Relaxed point defects in Ca2Pt2Pb (Fdd2)

Each is one defect in a periodic cell, named by the atoms that it adds and removes. Nearby atoms may have rearranged, and its site needn't be the most stable one. Unless it was free, the lattice is the bulk crystal's, which may come from another functional.

One Pt vacancy (Ca20Pb10Pt19), relaxed in r2SCAN:
49
Lattice="0 8.2724 14.1542 -4.9964 0 -14.1542 0 0 28.3084" pbc="T T T"
Pb -4.838 0.316 -12.606
Pb -4.972 0.003 -7.346
Pt -4.205 2.01 -5.597
Ca -4.199 3.346 -2.911
Ca -1.69 0.763 -1.467
Pt -4.33 2.099 -0.012
Pt -1.938 1.952 1.358
Pt -3.353 6.261 1.427
Ca -4.235 3.408 2.727
Ca -1.824 0.704 4.158
Ca -3.293 7.236 4.217
Pb -2.487 4.068 5.405
Pt -4.104 1.882 5.829
Pt -3.267 6.125 7.101
Pt -1.665 2.117 7.166
Ca -4.199 3.343 8.4
Ca -0.807 4.892 8.392
Ca -1.698 0.773 9.813
Ca -3.311 7.476 9.809
Pb -2.522 4.15 11.094
Pt -4.266 2.05 11.377
Pt -0.754 6.224 11.372
Pb -0.02 0.01 12.503
Pt -1.792 2.092 12.759
Pt -3.265 6.194 12.771
Ca -4.23 3.364 14.036
Ca -0.86 4.907 14.078
Ca -1.627 0.795 15.473
Ca -3.27 7.427 15.478
Pb -2.616 3.974 16.815
Pt -0.826 6.217 16.927
Pt -3.315 6.147 18.379
Pt -1.481 2.311 18.616
Ca -4.139 3.324 19.735
Ca -0.849 5.008 19.693
Ca -1.684 0.753 21.16
Ca -3.312 7.434 21.152
Pb -2.496 4.136 22.43
Pt -0.75 6.231 22.658
Pb -0.007 0.003 23.856
Pt -1.744 2.102 24.129
Pt -3.267 6.18 24.108
Ca -0.845 4.938 25.375
Ca -3.36 7.528 26.863
Pb -2.536 4.187 28.142
Pt -0.759 6.236 28.327
Ca -0.856 5.077 31.016
Pb -0.067 8.268 32.345
Pt -0.748 6.169 33.996
